Relaxed point defects in Al2Ge2O7 (P-31m)

Each is one defect in a periodic cell, named by the atoms that it adds and removes. Nearby atoms may have rearranged, and its site needn't be the most stable one. Unless it was free, the lattice is the bulk crystal's, which may come from another functional.

One interstitial Ge atom (Al16Ge17O56, charge +4), loosely relaxed in r2SCAN:
89
Lattice="-4.8162 -8.3418 0 -9.6323 0 0 0 0 -13.4445" pbc="T T T"
Al -7.248 -6.945 -13.361
Al -9.586 -2.776 -13.386
Al -4.808 -2.838 -13.377
Al -2.398 -1.406 -13.283
O -8.09 -5.619 -12.367
O -10.347 -4.196 -12.352
O -5.535 -4.226 -12.382
O -8.018 -2.711 -12.416
O -5.661 -1.469 -12.357
O -12.673 -8.234 -12.342
O -10.613 -6.889 -12.338
O -5.637 -6.894 -12.34
O -12.808 -5.777 -12.339
O -3.24 -2.752 -12.176
O -10.442 -1.465 -12.177
O -3.145 -0.007 -12.166
Ge -14.423 -8.326 -11.776
Ge -12.004 -4.215 -11.777
Ge -7.217 -4.175 -11.767
Ge -4.849 -0.026 -11.778
Ge -12.032 -6.968 -10.911
O -10.461 -7.963 -10.146
O -13.677 -7.844 -10.144
O -11.965 -5.104 -10.146
O -7.239 -4.015 -10.079
Ge -7.222 -4.171 -8.367
Ge -14.295 -8.271 -8.346
Ge -9.779 -8.277 -8.346
Ge -12.032 -4.352 -8.347
O -6.409 -8.327 -8.037
O -11.21 -2.812 -8.03
O -4.039 -1.416 -8.028
O -8.819 -6.88 -7.879
O -4.086 -4.216 -7.87
O -8.753 -1.454 -7.856
O -6.361 -5.625 -7.81
O -8.901 -4.205 -7.783
O -6.4 -2.715 -7.762
O -11.388 -8.329 -7.666
O -13.537 -6.844 -7.678
O -11.18 -5.723 -7.675
Al -2.404 -1.404 -6.992
Al -7.207 -6.955 -6.837
Al -9.627 -2.809 -6.817
Al -4.826 -2.785 -6.814
Al -9.61 -5.572 -6.68
Al -4.822 -5.558 -6.686
Al -7.226 -1.419 -6.661
Al -12.036 -6.963 -6.518
O -3.22 -2.708 -5.91
O -0.866 -1.456 -5.91
O -3.126 -0.039 -5.92
O -5.667 -6.947 -5.738
O -8.031 -5.649 -5.733
O -5.544 -4.161 -5.72
O -10.394 -4.148 -5.722
O -8.083 -2.746 -5.699
O -5.599 -1.452 -5.709
O -10.408 -6.931 -5.597
O -3.245 -5.571 -5.599
O -8.008 -0.042 -5.591
Ge -7.219 -4.189 -5.108
Ge -2.42 -4.071 -5.091
Ge -4.7 -0.051 -5.089
Ge -0.091 -0.076 -5.094
O -7.2 -4.264 -3.383
O -2.513 -3.761 -3.369
O -0.321 -0.306 -3.372
O -4.374 -0.113 -3.368
Ge -7.214 -4.193 -1.683
Ge -2.372 -4.067 -1.686
Ge -4.71 -0.095 -1.684
Ge -0.114 -0.046 -1.688
O -4.038 -6.927 -1.106
O -11.178 -5.568 -1.108
O -6.426 -0.061 -1.114
O -6.423 -5.651 -1.009
O -8.881 -4.149 -1.03
O -6.339 -2.767 -1.04
O -8.86 -6.99 -0.867
O -3.963 -4.214 -0.876
O -11.188 -2.707 -0.873
O -3.945 -1.485 -0.871
O -8.82 -1.355 -0.893
O -1.694 -0.023 -0.862
Al -12.03 -6.968 -0.362
Al -7.171 -1.448 -0.053
Al -4.865 -5.595 -0.031
Al -9.608 -5.518 -0.032

One interstitial Ge atom (Al16Ge17O56, charge +2), loosely relaxed in r2SCAN:
89
Lattice="-4.8162 -8.3418 0 -9.6323 0 0 0 0 -13.4445" pbc="T T T"
Al -7.228 -6.941 -13.424
Al -9.616 -2.783 -13.424
Al -4.822 -2.794 -13.418
Al -2.405 -1.391 -13.385
O -12.745 -8.316 -12.385
O -10.505 -6.882 -12.391
O -5.652 -6.888 -12.381
O -12.863 -5.662 -12.389
O -8.068 -5.619 -12.402
O -10.36 -4.174 -12.379
O -5.547 -4.184 -12.393
O -8.051 -2.716 -12.4
O -5.653 -1.452 -12.377
O -7.944 -8.339 -12.307
O -3.25 -2.712 -12.303
O -10.472 -1.466 -12.305
Ge -14.443 -8.341 -11.819
Ge -9.637 -8.337 -11.814
Ge -12.036 -4.18 -11.817
Ge -7.225 -4.172 -11.792
O -14.089 -8.128 -10.089
O -9.996 -8.128 -10.086
Ge -12.039 -6.945 -10.059
O -12.039 -4.604 -10.087
O -7.247 -4.183 -10.083
Ge -9.636 -8.341 -8.36
Ge -4.818 -8.341 -8.362
Ge -12.039 -4.173 -8.36
Ge -7.225 -4.176 -8.374
O -11.191 -2.709 -7.872
O -3.978 -1.466 -7.869
O -1.691 0 -7.867
O -11.336 -8.315 -7.787
O -13.573 -6.885 -7.79
O -8.797 -6.892 -7.793
O -11.216 -5.661 -7.79
O -6.377 -5.622 -7.774
O -8.902 -4.185 -7.772
O -4.084 -4.175 -7.803
O -6.396 -2.715 -7.779
O -8.798 -1.451 -7.795
Al -9.623 -2.797 -6.75
Al -4.831 -2.787 -6.756
Al -2.412 -1.393 -6.789
Al -7.222 -6.94 -6.749
Al -9.623 -5.568 -6.72
Al -4.819 -5.549 -6.725
Al -7.235 -1.401 -6.725
Al -12.041 -6.953 -6.64
O -3.242 -2.72 -5.77
O -0.844 -1.451 -5.767
O -3.143 -0.008 -5.763
O -10.453 -6.904 -5.674
O -5.635 -6.926 -5.746
O -8.055 -5.627 -5.693
O -3.248 -5.602 -5.676
O -10.406 -4.173 -5.741
O -5.555 -4.164 -5.699
O -8.068 -2.729 -5.696
O -5.637 -1.423 -5.745
O -7.978 -0.013 -5.679
Ge -7.226 -4.174 -5.079
Ge -2.423 -4.139 -5.077
Ge -4.785 -0.011 -5.078
Ge -0.025 -0.028 -5.076
O -7.215 -4.176 -3.363
O -2.422 -4.004 -3.365
O -4.692 -0.086 -3.366
O -0.131 -0.073 -3.364
Ge -2.396 -4.141 -1.653
Ge -4.792 -0.03 -1.653
Ge -0.029 -0.008 -1.65
Ge -7.221 -4.172 -1.649
O -3.994 -6.901 -1.056
O -11.198 -5.603 -1.059
O -6.47 -0.014 -1.053
O -8.81 -6.927 -0.993
O -6.391 -5.622 -1.028
O -8.893 -4.164 -1.033
O -4.044 -4.169 -0.987
O -6.379 -2.729 -1.027
O -1.574 -2.719 -0.965
O -3.97 -1.452 -0.963
O -8.811 -1.423 -0.991
O -1.673 -0.008 -0.966
Al -12.039 -6.954 -0.09
Al -9.625 -5.554 -0.011
Al -4.82 -5.565 -0.005
Al -7.216 -1.397 -0.004

One interstitial Ge atom (Al16Ge17O56, charge +3, atomic moments summing to 0.9 μB), loosely relaxed in r2SCAN:
89
Lattice="-4.8162 -8.3418 0 -9.6323 0 0 0 0 -13.4445" pbc="T T T"
Al -7.228 -6.948 -13.404
Al -9.623 -2.783 -13.398
Al -4.819 -2.791 -13.376
Al -2.406 -1.393 -13.289
O -12.728 -8.324 -12.466
O -10.505 -6.863 -12.478
O -12.879 -5.675 -12.463
O -5.636 -6.881 -12.356
O -8.075 -5.622 -12.428
O -10.358 -4.198 -12.365
O -5.547 -4.187 -12.378
O -8.054 -2.715 -12.404
O -5.673 -1.442 -12.342
O -7.982 -8.324 -12.243
O -3.241 -2.756 -12.23
O -10.44 -1.439 -12.24
Ge -14.372 -8.306 -11.829
Ge -9.701 -8.291 -11.829
Ge -12.037 -4.261 -11.828
Ge -7.234 -4.179 -11.82
O -13.918 -8.095 -10.073
O -10.109 -7.991 -10.073
O -12.074 -4.763 -10.071
O -7.353 -4.24 -10.104
Ge -12.037 -6.95 -9.334
Ge -9.583 -8.332 -8.412
Ge -7.232 -4.175 -8.411
Ge -2.427 -4.135 -8.41
Ge -9.651 -0.041 -8.411
O -6.511 -8.336 -7.923
O -11.346 -8.23 -7.856
O -13.493 -6.91 -7.856
O -11.185 -2.705 -7.922
O -3.969 -1.468 -7.933
O -8.797 -6.88 -7.795
O -11.276 -5.713 -7.848
O -6.362 -5.611 -7.788
O -8.903 -4.2 -7.764
O -4.085 -4.18 -7.814
O -6.409 -2.704 -7.81
O -8.786 -1.452 -7.802
Al -7.2 -6.931 -6.772
Al -9.626 -2.81 -6.768
Al -4.843 -2.771 -6.792
Al -2.407 -1.39 -6.818
Al -9.585 -5.571 -6.7
Al -4.829 -5.517 -6.721
Al -7.255 -1.425 -6.723
Al -12.038 -6.95 -6.465
O -5.588 -6.953 -5.825
O -10.454 -4.194 -5.809
O -3.253 -2.703 -5.817
O -0.848 -1.462 -5.807
O -5.63 -1.366 -5.839
O -3.124 -0.005 -5.807
O -10.424 -6.909 -5.653
O -8.029 -5.629 -5.692
O -3.257 -5.574 -5.662
O -5.558 -4.139 -5.722
O -8.075 -2.739 -5.707
O -7.99 -0.032 -5.663
Ge -7.217 -4.167 -5.054
Ge -0.054 -0.057 -5.053
Ge -4.738 -0.029 -5.053
Ge -2.438 -4.089 -5.05
O -7.172 -4.138 -3.354
O -2.371 -3.864 -3.36
O -4.614 -0.254 -3.366
O -0.288 -0.078 -3.364
Ge -7.217 -4.169 -1.629
Ge -2.404 -4.101 -1.636
Ge -4.762 -0.056 -1.641
Ge -0.061 -0.028 -1.639
O -4.009 -6.91 -1.105
O -11.204 -5.587 -1.115
O -6.46 -0.026 -1.105
O -8.782 -6.929 -1.04
O -6.39 -5.629 -1.03
O -8.899 -4.158 -1.044
O -4.063 -4.147 -1.003
O -6.37 -2.73 -1.012
O -8.824 -1.448 -1.021
O -1.585 -2.705 -0.903
O -3.957 -1.453 -0.893
O -1.68 -0.024 -0.905
Al -12.039 -6.955 -0.137
Al -9.625 -5.558 -0.055
Al -4.824 -5.564 -0.029
Al -7.219 -1.401 -0.031

One interstitial Ge atom (Al16Ge17O56, charge +1, atomic moments summing to 0.5 μB), loosely relaxed in r2SCAN:
89
Lattice="-4.8162 -8.3418 0 -9.6323 0 0 0 0 -13.4445" pbc="T T T"
Al -4.832 -5.529 -13.43
O -10.376 -4.143 -12.457
O -12.797 -8.3 -12.391
O -7.975 -8.316 -12.45
O -10.485 -6.875 -12.371
O -5.675 -6.87 -12.377
O -8.08 -5.592 -12.41
O -3.239 -5.585 -12.362
O -5.567 -4.146 -12.402
O -8.081 -2.691 -12.415
O -3.267 -2.682 -12.404
O -0.873 -1.454 -12.375
O -5.673 -1.421 -12.391
Ge -9.625 -8.332 -11.788
Ge -7.246 -4.142 -11.807
Ge -2.394 -4.099 -11.806
Ge -0.047 -0.001 -11.843
O -14.197 -8.183 -10.084
O -7.229 -4.104 -10.091
O -11.727 -3.965 -10.099
O -4.511 -0.077 -10.091
Ge -12.443 -6.851 -9.911
Ge -7.229 -4.199 -8.381
Ge -2.402 -4.157 -8.399
Ge -4.792 -0.048 -8.391
Ge -9.68 -0.101 -8.348
O -13.566 -6.973 -7.84
O -8.805 -6.93 -7.76
O -11.227 -5.659 -7.804
O -6.381 -5.66 -7.803
O -8.897 -4.212 -7.757
O -4.078 -4.199 -7.808
O -8.798 -1.51 -7.775
O -1.714 -0.057 -7.816
O -6.472 -0.037 -7.766
O -6.391 -2.759 -7.75
O -11.201 -2.749 -7.718
O -3.983 -1.49 -7.737
Al -4.81 -5.585 -6.768
Al -12.018 -6.991 -6.683
Al -7.231 -6.977 -6.744
Al -9.625 -5.599 -6.728
Al -9.635 -2.834 -6.697
Al -4.819 -2.814 -6.719
Al -7.215 -1.439 -6.713
Al -2.42 -1.44 -6.694
O -5.622 -6.954 -5.784
O -10.459 -6.925 -5.692
O -12.883 -5.658 -5.721
O -8.045 -5.653 -5.692
O -10.38 -4.228 -5.686
O -5.547 -4.221 -5.717
O -8.061 -2.761 -5.68
O -3.255 -2.771 -5.675
O -10.462 -1.472 -5.682
O -5.65 -1.478 -5.675
O -7.965 -0.04 -5.708
O -3.131 -0.029 -5.689
Ge -12.051 -4.218 -5.072
Ge -7.209 -4.208 -5.078
Ge -9.628 -0.027 -5.072
Ge -4.804 -0.032 -5.073
O -9.645 -8.325 -3.365
O -4.821 -8.266 -3.366
O -12.076 -4.245 -3.36
O -7.133 -4.19 -3.367
Ge -9.647 -8.322 -1.65
Ge -4.824 -8.3 -1.651
Ge -7.222 -4.156 -1.653
Ge -2.421 -4.156 -1.647
O -8.9 -4.148 -1.069
O -1.589 -2.694 -1.059
O -11.317 -8.318 -1.03
O -6.488 -8.316 -1.032
O -8.819 -6.868 -1.047
O -3.995 -6.861 -1.013
O -11.217 -5.604 -1.031
O -6.394 -5.601 -1.024
O -4.083 -4.152 -1.018
O -6.404 -2.7 -1.036
O -8.817 -1.402 -1.02
O -4.003 -1.433 -1.048
Al -12.044 -6.926 -0.016
Al -7.247 -6.924 -0.009
Al -9.64 -5.537 -0.013
Al -9.639 -2.766 -0.032
Al -4.836 -2.758 0
Al -7.233 -1.368 0
Al -2.436 -1.365 -0.027

O in place of one Al atom (Al15Ge16O57, charge +1, atomic moments summing to 1.7 μB), loosely relaxed in r2SCAN:
88
Lattice="-4.8162 -8.3418 0 -9.6323 0 0 0 0 -13.4445" pbc="T T T"
Al -12.169 -6.877 -13.443
Al -9.703 -5.557 -13.374
O -5.376 -5.25 -13.438
Al -7.269 -6.997 -13.204
O -5.675 -4.13 -12.571
O -3.314 -2.787 -12.563
O -12.884 -8.318 -12.507
O -5.703 -1.506 -12.536
O -10.534 -6.933 -12.381
O -10.379 -4.14 -12.371
O -8.091 -2.686 -12.447
O -0.881 -1.482 -12.384
O -8.132 -5.599 -12.271
O -3.247 -0.072 -12.335
O -12.845 -5.658 -12.227
O -5.894 -7.008 -11.976
Ge -2.437 -4.134 -11.786
Ge -4.939 -0.081 -11.775
Ge -7.387 -4.112 -11.708
Ge -9.663 -0.063 -11.703
O -6.905 -3.92 -10.085
O -2.491 -3.841 -10.09
O -5.071 -0.282 -10.076
O -9.29 -0.338 -10.044
Ge -2.402 -4.152 -8.385
Ge -7.143 -4.135 -8.36
Ge -9.557 -0.06 -8.356
Ge -4.833 -0.072 -8.371
O -8.773 -6.938 -7.883
O -11.195 -5.634 -7.86
O -13.572 -6.926 -7.769
O -6.335 -5.621 -7.819
O -8.841 -4.162 -7.848
O -11.175 -2.729 -7.751
O -1.622 -0.032 -7.821
O -4.052 -4.176 -7.724
O -8.734 -1.469 -7.652
O -3.964 -1.48 -7.719
O -6.472 -0.046 -7.686
O -6.347 -2.725 -7.645
Al -7.188 -6.977 -6.815
Al -9.6 -5.581 -6.847
Al -12.012 -6.966 -6.727
Al -4.777 -5.582 -6.731
Al -9.594 -2.802 -6.72
Al -2.375 -1.408 -6.723
Al -4.775 -2.797 -6.64
Al -7.188 -1.406 -6.601
O -10.42 -6.881 -5.763
O -8.035 -5.653 -5.806
O -10.318 -4.214 -5.789
O -7.922 -8.336 -5.731
O -5.631 -6.911 -5.737
O -12.83 -5.635 -5.689
O -10.448 -1.468 -5.687
O -12.757 -8.338 -5.587
O -5.52 -4.215 -5.638
O -8.037 -2.774 -5.596
O -3.194 -2.748 -5.628
O -5.6 -1.444 -5.568
Ge -9.576 -8.288 -5.079
Ge -7.209 -4.26 -5.092
Ge -11.953 -4.206 -5.093
Ge -0.013 -0.008 -5.065
O -9.514 -7.986 -3.373
O -7.261 -4.581 -3.367
O -11.589 -4.307 -3.404
O -0.333 -0.039 -3.359
Ge -9.629 -8.204 -1.673
Ge -12.005 -4.124 -1.741
Ge -7.353 -4.07 -1.743
Ge -0.049 0.001 -1.662
O -4.106 -3.922 -1.461
O -13.586 -6.903 -1.189
O -6.442 -2.68 -1.178
O -11.31 -8.272 -1.073
O -1.571 -2.673 -1.069
O -8.832 -1.464 -1.091
O -3.971 -1.33 -1.112
O -8.946 -4.17 -1.014
O -6.47 -8.256 -0.881
O -8.772 -6.83 -0.915
O -11.278 -5.552 -0.949
O -6.49 -5.543 -0.869
Al -4.801 -2.728 -0.24
Al -7.266 -1.338 -0.084
Al -9.684 -2.756 -0.007
Al -2.431 -1.384 0

O in place of one Al atom (Al15Ge16O57, charge -1), loosely relaxed in r2SCAN:
88
Lattice="-4.8162 -8.3418 0 -9.6323 0 0 0 0 -13.4445" pbc="T T T"
Al -9.718 -5.558 -13.345
Al -7.225 -6.992 -13.111
O -5.667 -4.089 -12.593
O -3.319 -2.799 -12.613
O -5.711 -1.521 -12.562
O -12.897 -8.32 -12.518
O -8.087 -2.683 -12.451
O -10.543 -6.931 -12.363
O -0.886 -1.493 -12.367
O -10.388 -4.134 -12.348
O -3.271 -0.092 -12.32
O -12.886 -5.651 -12.205
O -8.143 -5.591 -12.213
O -5.946 -7.053 -11.825
Ge -2.477 -4.167 -11.816
Ge -4.963 -0.091 -11.813
Ge -7.335 -4.103 -11.747
Ge -0.049 -0.047 -11.703
O -6.906 -3.878 -10.088
O -2.52 -3.774 -10.103
O -5.083 -0.315 -10.085
O -9.221 -0.397 -10.042
Ge -7.131 -4.131 -8.377
Ge -2.405 -4.144 -8.421
Ge -9.542 -0.075 -8.379
Ge -4.835 -0.086 -8.392
O -8.77 -6.948 -7.895
O -11.199 -5.634 -7.876
O -8.832 -4.167 -7.857
O -13.573 -6.933 -7.761
O -6.329 -5.622 -7.82
O -11.17 -2.734 -7.756
O -1.613 -0.035 -7.829
O -4.047 -4.18 -7.713
O -3.96 -1.484 -7.71
O -6.467 -0.05 -7.676
O -6.342 -2.732 -7.624
O -8.722 -1.473 -7.639
Al -9.599 -5.587 -6.861
Al -7.18 -6.984 -6.821
Al -12.013 -6.968 -6.724
Al -4.771 -5.587 -6.723
Al -9.592 -2.804 -6.726
Al -2.363 -1.417 -6.725
Al -4.767 -2.803 -6.625
Al -7.186 -1.408 -6.588
O -10.414 -6.888 -5.773
O -8.03 -5.655 -5.823
O -10.31 -4.222 -5.813
O -5.628 -6.918 -5.732
O -12.823 -5.633 -5.685
O -10.441 -1.473 -5.7
O -3.103 0 -5.737
O -12.761 -8.34 -5.573
O -5.521 -4.221 -5.624
O -8.032 -2.782 -5.592
O -3.184 -2.756 -5.619
O -5.592 -1.444 -5.552
Ge -9.567 -8.282 -5.055
Ge -7.214 -4.272 -5.07
Ge -11.929 -4.212 -5.07
Ge -0.023 -0.019 -5.029
O -9.493 -7.948 -3.362
O -7.321 -4.601 -3.359
O -11.485 -4.328 -3.408
O -0.402 -0.123 -3.348
Ge -7.341 -4.116 -1.701
Ge -2.389 -4.108 -1.747
Ge -4.856 -8.291 -1.635
Ge -9.627 -8.171 -1.635
O -4.086 -3.838 -1.63
O -13.588 -6.875 -1.259
O -6.455 -2.675 -1.231
O -11.312 -8.264 -1.089
O -1.558 -2.661 -1.08
O -8.838 -1.454 -1.099
O -3.966 -1.296 -1.129
O -8.944 -4.171 -0.991
O -8.761 -6.807 -0.887
O -11.281 -5.53 -0.935
O -6.461 -8.243 -0.837
O -6.517 -5.563 -0.845
Al -4.782 -2.764 -0.338
Al -7.271 -1.322 -0.102
Al -12.262 -6.826 -0.007
O -5.348 -5.252 -0.007
Al -9.691 -2.748 0
Al -2.434 -1.378 -0.002

O in place of one Al atom (Al15Ge16O57, charge -3), loosely relaxed in r2SCAN:
88
Lattice="-4.8162 -8.3418 0 -9.6323 0 0 0 0 -13.4445" pbc="T T T"
Al -12.128 -6.882 -13.418
Al -7.002 -6.871 -13.425
Al -9.566 -5.581 -13.409
O -5.508 -4.227 -12.581
O -3.187 -2.802 -12.562
O -5.565 -1.507 -12.52
O -7.931 -0.034 -12.458
O -10.395 -6.937 -12.393
O -7.962 -5.607 -12.415
O -10.279 -4.168 -12.387
O -7.973 -2.731 -12.445
O -10.414 -1.511 -12.43
O -3.087 -0.051 -12.426
O -5.706 -6.975 -12.154
O -12.708 -5.722 -12.135
Ge -4.76 -0.068 -11.881
Ge -11.984 -4.201 -11.826
Ge -9.602 -0.035 -11.822
Ge -7.207 -4.157 -11.688
O -5.511 -3.934 -11.051
O -7.952 -4.215 -10.051
O -2.297 -3.77 -10.106
O -9.382 -0.332 -10.092
O -4.811 -0.194 -10.125
Ge -7.333 -4.177 -8.446
Ge -2.422 -4.148 -8.442
Ge -9.653 -0.056 -8.431
Ge -4.847 -0.042 -8.427
O -8.839 -6.92 -7.807
O -4.025 -6.922 -7.813
O -11.252 -5.633 -7.833
O -6.439 -5.615 -7.828
O -4.096 -4.184 -7.795
O -6.429 -2.756 -7.81
O -6.521 -0.029 -7.793
O -1.704 -0.019 -7.818
O -8.938 -4.186 -7.675
O -1.614 -2.735 -7.711
O -8.835 -1.467 -7.714
O -4.016 -1.472 -7.743
Al -12.084 -6.965 -6.777
Al -7.256 -6.966 -6.779
Al -4.855 -5.576 -6.787
Al -9.675 -5.579 -6.75
Al -9.672 -2.797 -6.701
Al -4.852 -2.813 -6.744
Al -7.262 -1.415 -6.739
Al -2.44 -1.414 -6.722
O -10.508 -6.92 -5.754
O -12.807 -8.341 -5.697
O -5.679 -6.915 -5.749
O -8.084 -5.662 -5.702
O -3.285 -5.632 -5.738
O -10.411 -4.204 -5.732
O -5.601 -4.202 -5.73
O -8.082 -2.731 -5.703
O -5.685 -1.463 -5.701
O -0.879 -1.45 -5.704
O -3.18 -0.012 -5.728
O -3.292 -2.759 -5.647
Ge -12.056 -4.215 -5.055
Ge -7.271 -4.194 -5.077
Ge -4.848 -0.005 -5.083
Ge -0.034 -0.01 -5.067
O -9.638 -8.209 -3.385
O -11.673 -4.425 -3.4
O -7.355 -3.993 -3.392
O -0.215 -0.145 -3.378
Ge -11.987 -4.184 -1.675
Ge -14.354 -8.317 -1.643
Ge -9.579 -8.302 -1.627
Ge -7.183 -4.235 -1.65
O -4.039 -4.022 -1.424
O -13.438 -6.934 -1.232
O -6.405 -5.7 -1.237
O -11.241 -8.339 -1.054
O -11.109 -2.724 -1.11
O -6.348 -2.742 -1.125
O -8.731 -1.479 -1.087
O -3.891 -1.417 -1.137
O -6.379 -8.334 -0.991
O -8.731 -6.889 -1.019
O -8.863 -4.194 -1.042
O -11.173 -5.594 -0.949
Al -4.723 -2.889 -0.2
Al -7.155 -1.409 -0.058
Al -2.335 -1.401 -0.05
Al -9.564 -2.803 -0.028

O in place of one Al atom (Al15Ge16O57, charge -5), loosely relaxed in r2SCAN:
88
Lattice="-4.8162 -8.3418 0 -9.6323 0 0 0 0 -13.4445" pbc="T T T"
Al -12.171 -6.899 -13.428
Al -9.597 -5.579 -13.398
Al -2.395 -1.414 -13.408
Al -7.081 -6.86 -13.302
O -3.228 -2.788 -12.451
O -7.984 -0.041 -12.462
O -10.473 -6.932 -12.392
O -10.357 -4.184 -12.363
O -8.044 -2.752 -12.414
O -10.449 -1.523 -12.357
O -5.651 -1.461 -12.445
O -3.146 -0.059 -12.334
O -12.767 -5.741 -12.151
O -8.124 -5.682 -12.214
O -5.479 -4.014 -12.088
O -5.785 -7 -12.023
Ge -12.048 -4.229 -11.795
Ge -7.165 -4.217 -11.845
Ge -9.628 -0.043 -11.772
Ge -4.832 -0.039 -11.831
O -7.423 -4.149 -10.065
O -2.342 -3.895 -10.053
O -4.911 -0.049 -10.062
O -9.316 -0.252 -10.034
Ge -11.994 -4.149 -8.364
Ge -7.215 -4.141 -8.372
Ge -9.587 -0.004 -8.362
Ge -4.81 -0.011 -8.355
O -6.463 -8.322 -7.77
O -6.365 -5.605 -7.759
O -8.899 -4.177 -7.759
O -6.327 -2.685 -7.804
O -13.592 -6.881 -7.722
O -8.782 -6.906 -7.734
O -11.183 -5.623 -7.747
O -4.029 -4.166 -7.719
O -11.168 -2.711 -7.702
O -8.765 -1.424 -7.675
O -3.953 -1.445 -7.715
O -6.468 0 -7.683
Al -12.027 -6.943 -6.678
Al -7.202 -6.901 -6.673
Al -9.576 -5.538 -6.678
Al -4.824 -5.52 -6.657
Al -9.557 -2.791 -6.664
Al -4.815 -2.797 -6.673
Al -7.202 -1.427 -6.654
Al -2.367 -1.385 -6.699
O -7.969 -2.794 -5.769
O -7.926 -8.335 -5.675
O -10.445 -6.883 -5.656
O -5.611 -6.915 -5.693
O -12.852 -5.605 -5.652
O -8.036 -5.588 -5.659
O -10.36 -4.17 -5.703
O -5.575 -4.134 -5.697
O -10.443 -1.443 -5.685
O -12.757 -8.327 -5.596
O -3.217 -2.714 -5.63
O -5.609 -1.423 -5.645
Ge -9.589 -8.318 -5.021
Ge -12 -4.165 -5.014
Ge -9.629 -0.012 -4.994
Ge -7.202 -4.199 -4.665
O -6.423 -5.169 -3.355
O -9.529 -8.286 -3.319
O -11.709 -4.279 -3.342
O -7.997 -3.312 -3.312
O -0.304 -0.183 -3.325
Ge -7.211 -4.263 -1.889
Ge -14.425 -8.336 -1.597
Ge -12.02 -4.172 -1.605
Ge -4.782 -0.014 -1.555
O -13.481 -6.955 -1.24
O -4.051 -4.087 -1.247
O -6.378 -2.798 -1.059
O -6.472 -0.022 -1.06
O -8.766 -6.926 -0.959
O -11.207 -5.621 -0.96
O -8.896 -4.236 -0.987
O -11.162 -2.707 -1.036
O -8.797 -1.485 -1.04
O -3.935 -1.462 -1.033
O -6.432 -8.314 -0.898
O -6.544 -5.464 -0.775
Al -7.197 -1.459 -0.062
Al -4.84 -3.022 -0.026
Al -9.59 -2.841 -0.013

O in place of one Al atom (Al15Ge16O57, charge -2, atomic moments summing to 0.9 μB), loosely relaxed in r2SCAN:
88
Lattice="-4.8162 -8.3418 0 -9.6323 0 0 0 0 -13.4445" pbc="T T T"
Al -12.148 -6.872 -13.431
Al -7.014 -6.902 -13.409
Al -9.596 -5.594 -13.436
O -5.568 -4.206 -12.67
O -3.196 -2.793 -12.562
O -5.559 -1.53 -12.51
O -10.415 -6.939 -12.414
O -8.013 -5.647 -12.384
O -10.271 -4.167 -12.39
O -7.991 -2.723 -12.42
O -10.409 -1.502 -12.426
O -7.933 -0.028 -12.449
O -3.101 -0.045 -12.436
O -5.72 -6.962 -12.153
O -12.747 -5.681 -12.195
Ge -4.773 -0.063 -11.879
Ge -11.978 -4.196 -11.831
Ge -9.605 -0.017 -11.809
Ge -7.405 -4.186 -11.648
O -5.554 -4.11 -11.285
O -2.343 -3.831 -10.108
O -9.405 -0.3 -10.086
O -4.838 -0.157 -10.128
O -7.915 -4.158 -9.983
Ge -7.32 -4.175 -8.367
Ge -2.419 -4.154 -8.428
Ge -9.643 -0.057 -8.415
Ge -4.843 -0.036 -8.421
O -8.83 -6.918 -7.802
O -4.017 -6.924 -7.803
O -11.245 -5.631 -7.819
O -6.428 -5.624 -7.823
O -4.095 -4.185 -7.793
O -6.418 -2.745 -7.798
O -4.009 -1.474 -7.758
O -6.514 -0.029 -7.783
O -1.693 -0.02 -7.809
O -8.945 -4.189 -7.67
O -1.604 -2.733 -7.726
O -8.823 -1.478 -7.714
Al -12.077 -6.967 -6.769
Al -7.249 -6.974 -6.769
Al -4.842 -5.581 -6.772
Al -9.675 -5.582 -6.738
Al -9.67 -2.796 -6.691
Al -4.839 -2.809 -6.737
Al -7.255 -1.409 -6.724
Al -2.433 -1.413 -6.728
O -10.503 -6.917 -5.74
O -5.675 -6.914 -5.736
O -8.077 -5.66 -5.698
O -3.277 -5.636 -5.726
O -10.404 -4.203 -5.726
O -5.594 -4.2 -5.73
O -3.28 -2.758 -5.659
O -8.074 -2.738 -5.691
O -5.675 -1.464 -5.696
O -0.875 -1.454 -5.699
O -7.987 -0.003 -5.695
O -3.172 -0.016 -5.727
Ge -12.053 -4.212 -5.064
Ge -7.257 -4.199 -5.075
Ge -4.839 -0.005 -5.09
Ge -0.03 -0.012 -5.07
O -9.625 -8.227 -3.388
O -11.663 -4.38 -3.41
O -7.293 -4.044 -3.379
O -0.169 -0.146 -3.377
Ge -11.977 -4.179 -1.698
Ge -14.341 -8.323 -1.649
Ge -9.578 -8.279 -1.642
Ge -7.187 -4.242 -1.645
O -4.027 -4.009 -1.44
O -13.436 -6.941 -1.233
O -6.398 -5.684 -1.157
O -6.344 -2.765 -1.084
O -11.111 -2.723 -1.1
O -8.72 -1.488 -1.074
O -3.872 -1.386 -1.15
O -6.416 -0.011 -1.052
O -6.371 -8.334 -0.994
O -8.723 -6.871 -1.03
O -11.175 -5.596 -0.976
O -8.858 -4.188 -1.025
Al -4.661 -2.823 -0.29
Al -9.58 -2.79 -0.041
Al -7.149 -1.393 -0.045
Al -2.325 -1.388 -0.046
